Relaxed surfaces of Ta3LiTiN5 (Cmcm)

Miller indices refer to the conventional cell with roughly a = 14.9 Å, b = 5.2 Å, c = 10.3 Å. A slab's termination, or an adsorbate's site, needn't be the most stable one. Unless it was free, the lattice is the bulk crystal's, which may come from another functional.

A (510) slab (16 Li, 80 N, 48 Ta and 16 Ti atoms), relaxed in r2SCAN:
160
Lattice="10.2764 0 0 0 14.9032 0 0 0 26.1442" pbc="T T F"
Ta 7.707 1.518 7.637
Ta 7.707 4.506 7.715
Ta 7.707 7.493 7.658
Ta 7.707 10.446 7.678
Ta 7.707 13.441 7.73
N 6.373 0.059 8.314
N 9.042 0.059 8.314
N 6.374 3.005 8.333
N 9.041 3.005 8.333
N 6.379 6.052 8.31
N 9.035 6.052 8.31
N 6.379 11.899 8.316
N 9.036 11.899 8.316
N 6.34 8.972 8.357
N 9.074 8.972 8.357
Li 0.051 4.512 9.136
Li 5.088 4.512 9.136
Li 0.058 13.409 9.1
Li 5.08 13.409 9.1
Ti 5.212 7.504 9.327
Ti 10.203 7.504 9.327
Ti 5.2 10.442 9.349
Ti 10.215 10.442 9.349
Ta 5.186 1.572 9.353
Ta 10.228 1.572 9.353
N 1.211 8.966 9.943
N 3.927 8.966 9.943
N 1.246 2.946 9.984
N 3.892 2.946 9.984
N 1.198 0.06 10.054
N 3.941 0.06 10.054
Ta 7.707 3.082 10.141
N 1.2 6.023 10.051
N 3.938 6.023 10.051
Ta 7.707 5.966 10.107
Ta 7.707 8.965 10.138
N 1.203 11.877 10.065
N 3.935 11.877 10.065
Ta 7.707 11.996 10.12
Ta 7.707 14.877 10.117
Ta 2.569 4.462 10.769
Ta 2.569 7.489 10.806
Ta 2.569 10.406 10.826
Ta 2.569 13.42 10.768
Ta 2.569 1.513 10.862
N 6.367 1.508 10.94
N 9.047 1.508 10.94
N 6.37 7.473 10.949
N 9.044 7.473 10.949
N 6.371 10.486 10.934
N 9.044 10.486 10.934
N 6.395 4.51 11.001
N 9.02 4.51 11.001
N 6.364 13.441 11.01
N 9.051 13.441 11.01
Ti 0.016 11.983 11.746
Ti 5.122 11.983 11.746
Li 0.023 3.035 11.758
Li 5.115 3.035 11.758
Ta 0.015 5.939 11.783
Ta 5.123 5.939 11.783
Ti 0.03 14.865 11.821
Ti 5.108 14.865 11.821
Li 0.013 8.932 11.857
Li 5.125 8.932 11.857
N 1.234 1.459 12.623
N 3.904 1.459 12.623
N 1.235 4.485 12.595
N 3.903 4.485 12.595
N 1.265 7.435 12.569
N 3.873 7.435 12.569
N 1.236 10.451 12.588
N 3.902 10.451 12.588
N 1.244 13.425 12.556
N 3.894 13.425 12.556
Ta 7.707 1.54 12.689
Ta 7.707 4.468 12.731
Ta 7.707 7.51 12.747
Ta 7.707 10.441 12.687
Ta 7.707 13.434 12.758
Ta 2.569 2.985 13.386
Ta 2.569 8.909 13.397
Ta 2.569 11.95 13.413
N 6.372 0.057 13.521
N 9.042 0.057 13.521
Ta 2.569 5.978 13.457
N 6.373 11.933 13.549
N 9.041 11.933 13.549
Ta 2.569 14.879 13.455
N 6.382 2.994 13.589
N 9.032 2.994 13.589
N 6.374 5.968 13.556
N 9.04 5.968 13.556
N 6.403 8.984 13.575
N 9.011 8.984 13.575
Ti 5.168 1.554 14.323
Ti 10.247 1.554 14.323
Li 5.152 7.487 14.287
Li 10.263 7.487 14.287
Ti 5.155 4.436 14.399
Ti 10.26 4.436 14.399
Ta 5.153 10.479 14.361
Ta 10.261 10.479 14.361
Li 5.161 13.384 14.386
Li 10.253 13.384 14.386
N 1.225 2.978 15.134
N 3.913 2.978 15.134
N 1.257 11.909 15.143
N 3.882 11.909 15.143
N 1.229 0.007 15.204
N 3.909 0.007 15.204
N 1.233 5.933 15.21
N 3.905 5.933 15.21
N 1.232 8.945 15.195
N 3.906 8.945 15.195
Ta 7.707 0.002 15.282
Ta 7.707 6.013 15.318
Ta 7.707 8.93 15.338
Ta 7.707 2.998 15.376
Ta 7.707 11.957 15.375
Ta 2.569 1.541 16.028
Ta 2.569 4.423 16.025
Ta 2.569 7.454 16.006
Ta 2.569 10.453 16.037
Ta 2.569 13.337 16.003
N 6.336 1.456 16.09
N 9.079 1.456 16.09
N 6.342 4.542 16.08
N 9.073 4.542 16.08
N 6.338 10.396 16.093
N 9.076 10.396 16.093
N 6.349 7.453 16.201
N 9.066 7.453 16.201
N 6.384 13.473 16.16
N 9.03 13.473 16.16
Ti 0.062 5.977 16.795
Ti 5.077 5.977 16.795
Ti 0.074 8.914 16.818
Ti 5.064 8.914 16.818
Ta 0.048 14.847 16.792
Ta 5.09 14.847 16.792
Li 5.196 3.01 17.044
Li 10.219 3.01 17.044
Li 5.189 11.907 17.008
Li 10.226 11.907 17.008
N 1.235 1.456 17.83
N 3.903 1.456 17.83
N 1.241 4.52 17.829
N 3.898 4.52 17.829
N 1.202 7.447 17.787
N 3.936 7.447 17.787
N 1.241 10.367 17.834
N 3.897 10.367 17.834
N 1.236 13.414 17.811
N 3.903 13.414 17.811
Ta 2.569 2.977 18.415
Ta 2.569 11.913 18.429
Ta 2.569 5.973 18.466
Ta 2.569 8.926 18.486
Ta 2.569 14.901 18.507

A (010) slab (16 Li, 80 N, 48 Ta and 16 Ti atoms), relaxed in r2SCAN:
160
Lattice="10.2764 0 0 0 14.9454 0 0 0 26.1832" pbc="T T F"
Ta 2.569 0 7.695
Ta 2.569 2.945 7.669
Ta 2.569 5.975 7.718
Ta 2.569 8.971 7.718
Ta 2.569 12 7.669
N 1.293 7.473 8.209
N 3.846 7.473 8.209
N 1.177 1.484 8.363
N 3.961 1.484 8.363
N 1.239 4.404 8.352
N 3.899 4.404 8.352
N 1.239 10.542 8.352
N 3.899 10.542 8.352
N 1.177 13.461 8.363
N 3.961 13.461 8.363
Li 5.207 6.043 9.067
Li 10.207 6.043 9.067
Li 5.207 8.902 9.067
Li 10.207 8.902 9.067
Ta 0.057 0 9.436
Ta 5.081 0 9.436
Ti 0.08 3.029 9.365
Ti 5.058 3.029 9.365
Ti 0.08 11.917 9.365
Ti 5.058 11.917 9.365
N 6.355 1.48 10.016
N 9.06 1.48 10.016
N 6.355 13.465 10.016
N 9.06 13.465 10.016
Ta 2.569 1.535 10.136
N 6.342 4.407 10.097
N 9.073 4.407 10.097
Ta 2.569 4.536 10.127
Ta 2.569 7.473 10.115
Ta 2.569 10.41 10.127
N 6.342 10.539 10.097
N 9.073 10.539 10.097
Ta 2.569 13.41 10.136
N 6.38 7.473 10.156
N 9.034 7.473 10.156
Ta 7.707 5.945 10.824
Ta 7.707 9 10.824
Ta 7.707 0 10.93
Ta 7.707 2.953 10.875
Ta 7.707 11.992 10.875
N 1.248 0 10.97
N 3.89 0 10.97
N 1.233 3.025 10.957
N 3.906 3.025 10.957
N 1.231 5.977 10.991
N 3.907 5.977 10.991
N 1.231 8.969 10.991
N 3.907 8.969 10.991
N 1.233 11.92 10.957
N 3.906 11.92 10.957
Ta 0.018 7.473 11.729
Ta 5.12 7.473 11.729
Ti 5.176 4.487 11.798
Ti 10.238 4.487 11.798
Ti 5.176 10.459 11.798
Ti 10.238 10.459 11.798
Li 5.173 1.48 11.878
Li 10.242 1.48 11.878
Li 5.173 13.465 11.878
Li 10.242 13.465 11.878
N 6.402 0 12.647
N 9.012 0 12.647
N 6.369 3.029 12.635
N 9.045 3.029 12.635
N 6.38 5.977 12.601
N 9.035 5.977 12.601
N 6.38 8.968 12.601
N 9.035 8.968 12.601
N 6.369 11.917 12.635
N 9.045 11.917 12.635
Ta 2.569 0 12.705
Ta 2.569 2.968 12.707
Ta 2.569 5.964 12.748
Ta 2.569 8.981 12.748
Ta 2.569 11.978 12.707
Ta 7.707 1.509 13.435
Ta 7.707 13.437 13.435
N 1.231 4.444 13.548
N 3.907 4.444 13.548
Ta 7.707 4.505 13.476
N 1.264 7.473 13.536
N 3.874 7.473 13.536
Ta 7.707 7.473 13.478
Ta 7.707 10.441 13.476
N 1.231 10.501 13.548
N 3.907 10.501 13.548
N 1.242 1.495 13.582
N 3.897 1.495 13.582
N 1.242 13.45 13.582
N 3.897 13.45 13.582
Li 0.035 5.992 14.305
Li 5.103 5.992 14.305
Li 0.035 8.953 14.305
Li 5.103 8.953 14.305
Ti 0.038 2.986 14.386
Ti 5.1 2.986 14.386
Ti 0.038 11.959 14.386
Ti 5.1 11.959 14.386
Ta 5.157 0 14.454
Ta 10.258 0 14.454
N 6.369 1.496 15.192
N 9.045 1.496 15.192
N 6.371 4.448 15.226
N 9.044 4.448 15.226
N 6.386 7.473 15.213
N 9.028 7.473 15.213
N 6.371 10.498 15.226
N 9.044 10.498 15.226
N 6.369 13.449 15.192
N 9.045 13.449 15.192
Ta 2.569 4.52 15.308
Ta 2.569 7.473 15.253
Ta 2.569 10.426 15.308
Ta 2.569 1.528 15.359
Ta 2.569 13.418 15.359
N 1.242 0 16.028
N 3.896 0 16.028
Ta 7.707 5.938 16.047
Ta 7.707 9.008 16.047
Ta 7.707 0 16.068
Ta 7.707 2.937 16.056
N 1.203 3.066 16.086
N 3.935 3.066 16.086
N 1.203 11.88 16.086
N 3.935 11.88 16.086
Ta 7.707 12.009 16.056
N 1.216 5.992 16.168
N 3.922 5.992 16.168
N 1.216 8.953 16.168
N 3.922 8.953 16.168
Ta 5.195 7.473 16.748
Ta 10.219 7.473 16.748
Ti 5.218 4.444 16.819
Ti 10.197 4.444 16.819
Ti 5.218 10.501 16.819
Ti 10.197 10.501 16.819
Li 0.069 1.43 17.116
Li 5.069 1.43 17.116
Li 0.069 13.516 17.116
Li 5.069 13.516 17.116
N 6.377 3.069 17.831
N 9.038 3.069 17.831
N 6.315 5.988 17.82
N 9.1 5.988 17.82
N 6.315 8.957 17.82
N 9.1 8.957 17.82
N 6.377 11.876 17.831
N 9.038 11.876 17.831
N 6.431 0 17.974
N 8.984 0 17.974
Ta 7.707 1.498 18.465
Ta 7.707 4.528 18.514
Ta 7.707 7.473 18.488
Ta 7.707 10.418 18.514
Ta 7.707 13.447 18.465

A (112) slab (12 Li, 60 N, 36 Ta and 12 Ti atoms), relaxed in r2SCAN:
120
Lattice="7.9052 0 0 3.3652 14.1665 0 0 0 25.5231" pbc="T T F"
N 4.63 10.205 7.558
N 3.766 13.712 7.597
Li 5.865 8.226 7.701
Li 3.83 0.937 7.877
Ta 3.359 11.743 7.874
N 6.967 6.29 7.953
Ta 7.895 4.402 8.11
N 7.181 2.442 8.182
N 6.693 13.013 8.226
N 7.466 9.298 8.372
Ta 6.205 11.004 8.461
Ti 6.893 0.391 8.588
N 1.696 5.619 8.562
Ti 8.393 7.388 8.642
Ta 2.738 3.759 8.829
N 9.57 12.445 8.815
N 2.26 1.675 8.881
N 2.277 8.472 9.085
Ta 5.131 13.883 9.135
N 4.464 4.918 9.232
Ta 9.126 10.368 9.17
Ta 5.557 3.079 9.415
Ta 3.272 6.658 9.386
N 4.518 11.804 9.537
N 5.079 0.946 9.57
Ti 6.128 5.979 9.73
N 5.056 7.791 9.75
Ta 3.961 9.694 9.775
Ti 7.985 13.064 9.796
Ta 8.427 2.41 10.036
N 7.306 4.287 10.056
N 7.888 0.323 10.279
N 7.379 11.143 10.28
N 7.842 7.185 10.488
Ta 6.74 9.063 10.489
Li 8.983 5.37 10.718
Li 10.775 12.454 10.684
Ta 3.401 1.699 10.76
N 2.239 3.551 10.757
N 10.163 10.429 10.989
N 6.179 13.806 10.991
Ta 9.567 8.352 11.239
N 2.803 6.491 11.253
Li 5.586 11.835 11.331
Li 3.935 4.678 11.407
Ta 6.2 1.01 11.485
N 5.083 2.885 11.479
N 5.057 9.751 11.674
N 8.955 13.114 11.733
N 5.683 5.823 11.93
Ta 4.534 7.661 11.924
Ti 6.692 4.056 12.006
Ti 8.407 11.156 12.049
N 7.89 2.252 12.144
Ta 1.099 0.342 12.189
N 7.85 9.127 12.367
N 3.896 12.449 12.473
Ta 7.363 7.018 12.634
N 8.456 5.138 12.672
Ta 1.683 3.356 12.762
Ta 3.365 10.439 12.762
N 2.814 1.574 12.851
Ta 7.272 13.861 12.89
N 2.834 8.43 13.05
N 6.785 11.751 13.156
Ta 2.266 6.37 13.334
N 3.38 4.46 13.379
Ti 4.579 2.656 13.517
Ti 6.229 9.723 13.474
N 5.588 0.888 13.593
Ta 10.101 13.218 13.599
N 5.681 7.765 13.79
N 9.579 11.127 13.849
N 6.187 3.827 14.045
Ta 5.07 5.702 14.038
Li 7.336 2.034 14.117
Li 9.05 9.044 14.192
N 0.562 0.221 14.27
Ta 5.069 12.527 14.284
N 8.456 7.073 14.532
N 4.472 10.449 14.534
Li 2.288 1.342 14.805
N 1.126 3.161 14.767
Ta 7.87 5.012 14.763
Li 3.86 8.425 14.839
Ta 7.895 11.816 15.034
N 6.793 13.693 15.035
N 3.382 6.389 15.244
N 7.256 9.735 15.243
N 3.964 2.425 15.467
Ta 2.843 4.302 15.487
Ti 6.651 7.814 15.727
Ta 2.769 11.184 15.748
Ti 5.143 0.732 15.793
N 9.58 13.087 15.773
N 6.191 5.766 15.953
N 2.213 9.074 15.986
Ta 0.094 0.054 16.137
Ta 5.713 3.633 16.108
N 6.807 1.794 16.291
Ta 9.504 6.995 16.388
Ta 5.51 10.511 16.353
N 4.453 12.406 16.438
N 9.011 5.036 16.642
Ta 8.532 2.953 16.694
N 5.066 8.434 16.708
Ti 4.377 6.321 16.935
Ti 6.242 13.49 16.881
N 1.669 1.092 16.961
Ta 8.431 9.874 17.062
N 7.169 11.58 17.151
N 4.089 4.27 17.341
N 7.942 7.866 17.297
Ta 3.376 2.31 17.413
N 4.304 0.421 17.57
Li 7.44 5.775 17.646
Ta 3.372 9.135 17.649
Li 8.771 12.652 17.822
N 2.964 7.166 17.926
N 10.006 10.674 17.965

A (011) slab (20 Li, 100 N, 60 Ta and 20 Ti atoms), relaxed in r2SCAN:
200
Lattice="11.4981 0 0 0 14.9454 0 0 0 26.7292" pbc="T T F"
N 7.179 5.909 7.604
N 7.179 9.037 7.604
N 9.914 4.361 7.942
N 9.906 7.473 7.909
N 9.914 10.584 7.942
N 4.01 7.473 8.337
Ta 5.268 0 8.482
N 3.713 1.466 8.484
Ta 5.285 2.876 8.484
N 3.846 4.389 8.468
Ta 5.327 5.933 8.466
Ta 8.027 7.473 8.487
Ta 5.327 9.012 8.466
N 3.846 10.557 8.468
Ta 5.285 12.069 8.484
N 3.713 13.479 8.484
Ti 8.176 4.564 8.635
Li 2.334 6.049 8.574
Li 2.334 8.896 8.574
Ti 8.176 10.381 8.635
Li 8.149 1.492 8.833
Li 8.149 13.453 8.833
Ta 2.232 0 8.935
N 0.808 1.489 8.853
Ti 2.278 3.034 8.895
Ti 2.278 11.911 8.895
N 0.808 13.456 8.853
N 0.877 4.408 9.03
Ta 10.768 5.974 9.026
N 0.799 7.473 9.029
Ta 10.768 8.972 9.026
N 0.877 10.537 9.03
Ta 10.743 3.002 9.159
Ta 10.743 11.943 9.159
Ta 10.792 0 9.281
N 6.212 1.484 9.707
N 6.176 4.37 9.695
N 6.17 7.473 9.682
N 6.176 10.576 9.695
N 6.212 13.462 9.707
N 8.795 0 10.045
N 8.807 5.965 9.992
N 8.807 8.98 9.992
N 8.765 3.02 10.067
N 8.765 11.925 10.067
Ta 4.212 1.521 10.709
Ta 4.213 4.522 10.678
Ta 4.233 7.473 10.651
Ta 4.213 10.424 10.678
Ta 4.212 13.424 10.709
N 2.63 0 10.836
N 2.627 3.03 10.821
N 2.627 11.915 10.821
N 2.63 5.981 10.856
N 2.63 8.964 10.856
Ta 6.948 0 11.047
Ti 6.962 3.036 11.029
Li 6.939 6.051 11.017
Ta 1.183 7.473 11.009
Li 6.939 8.894 11.017
Ti 6.962 11.909 11.029
Li 1.111 1.513 11.121
Ti 1.092 4.506 11.053
Ti 1.092 10.439 11.053
Li 1.111 13.432 11.121
N 11.177 5.987 11.224
N 11.177 8.958 11.224
N 11.143 0 11.286
N 11.17 3.022 11.3
N 11.17 11.924 11.3
Ta 9.593 1.519 11.429
Ta 9.573 4.509 11.444
Ta 9.568 7.473 11.434
Ta 9.573 10.436 11.444
Ta 9.593 13.427 11.429
N 5.023 0 11.989
N 5.042 3.022 12.027
N 5.042 11.923 12.027
N 5.026 5.974 12.069
N 5.026 8.971 12.069
N 7.626 1.497 12.369
N 7.602 4.445 12.387
N 7.619 7.473 12.394
N 7.602 10.501 12.387
N 7.626 13.449 12.369
Ta 3.077 0 12.96
Ta 3.065 2.964 12.972
Ta 3.051 5.973 13.013
Ta 3.051 8.972 13.013
Ta 3.065 11.982 12.972
N 1.481 4.456 13.138
N 1.481 10.49 13.138
N 1.471 1.497 13.162
N 1.519 7.473 13.164
N 1.471 13.448 13.162
Ta 0 0 13.365
Li 5.749 1.448 13.365
Ti 0 3.079 13.365
Ti 5.749 4.425 13.365
Li 0 6.078 13.365
Ta 5.749 7.473 13.365
Li 0 8.868 13.365
Ti 5.749 10.52 13.365
Ti 0 11.866 13.365
Li 5.749 13.497 13.365
N 10.027 1.497 13.567
N 10.017 4.456 13.591
N 9.979 7.473 13.566
N 10.017 10.49 13.591
N 10.027 13.448 13.567
Ta 8.447 5.973 13.716
Ta 8.447 8.972 13.716
Ta 8.421 0 13.769
Ta 8.433 2.964 13.758
Ta 8.433 11.982 13.758
N 3.896 4.445 14.342
N 3.879 7.473 14.335
N 3.896 10.501 14.342
N 3.872 1.497 14.36
N 3.872 13.449 14.36
N 6.475 0 14.74
N 6.456 3.022 14.702
N 6.472 5.974 14.66
N 6.472 8.971 14.66
N 6.456 11.923 14.702
Ta 1.905 1.519 15.3
Ta 1.925 4.509 15.285
Ta 1.93 7.473 15.295
Ta 1.925 10.436 15.285
Ta 1.905 13.427 15.3
N 0.355 0 15.444
N 0.328 3.022 15.429
N 0.328 11.924 15.429
N 0.321 5.987 15.505
N 0.321 8.958 15.505
Li 10.387 1.513 15.608
Li 10.387 13.432 15.608
Ta 4.55 0 15.682
Ti 4.536 3.036 15.701
Ti 10.406 4.506 15.677
Li 4.559 6.051 15.712
Ta 10.315 7.473 15.72
Li 4.559 8.894 15.712
Ti 10.406 10.439 15.677
Ti 4.536 11.909 15.701
N 8.868 0 15.893
N 8.871 3.03 15.908
N 8.869 5.981 15.873
N 8.869 8.964 15.873
N 8.871 11.915 15.908
Ta 7.286 1.521 16.021
Ta 7.286 13.424 16.021
Ta 7.285 4.522 16.052
Ta 7.265 7.473 16.078
Ta 7.285 10.424 16.052
N 2.704 0 16.684
N 2.733 3.02 16.662
N 2.691 5.965 16.737
N 2.691 8.98 16.737
N 2.733 11.925 16.662
N 5.286 1.484 17.022
N 5.322 4.37 17.034
N 5.328 7.473 17.047
N 5.322 10.576 17.034
N 5.286 13.462 17.022
Ta 0.706 0 17.449
Ta 0.755 3.002 17.57
Ta 0.755 11.943 17.57
N 10.621 4.408 17.7
Ta 0.73 5.974 17.703
N 10.699 7.473 17.7
Ta 0.73 8.972 17.703
N 10.621 10.537 17.7
Ta 9.266 0 17.794
Ti 9.22 3.034 17.834
Ti 9.22 11.911 17.834
Li 3.349 1.492 17.896
N 10.69 1.489 17.876
Li 3.349 13.453 17.896
N 10.69 13.456 17.876
Ti 3.323 4.564 18.094
Ti 3.323 10.381 18.094
Ta 6.23 0 18.248
N 7.785 1.466 18.245
Ta 6.213 2.876 18.245
Li 9.164 6.049 18.155
Ta 3.471 7.473 18.242
Li 9.164 8.896 18.155
Ta 6.213 12.069 18.245
N 7.785 13.479 18.245
N 7.652 4.389 18.261
Ta 6.171 5.933 18.263
Ta 6.171 9.012 18.263
N 7.652 10.557 18.261
N 7.488 7.473 18.392
N 1.584 4.361 18.788
N 1.592 7.473 18.82
N 1.584 10.584 18.788
N 4.32 5.909 19.125
N 4.32 9.037 19.125
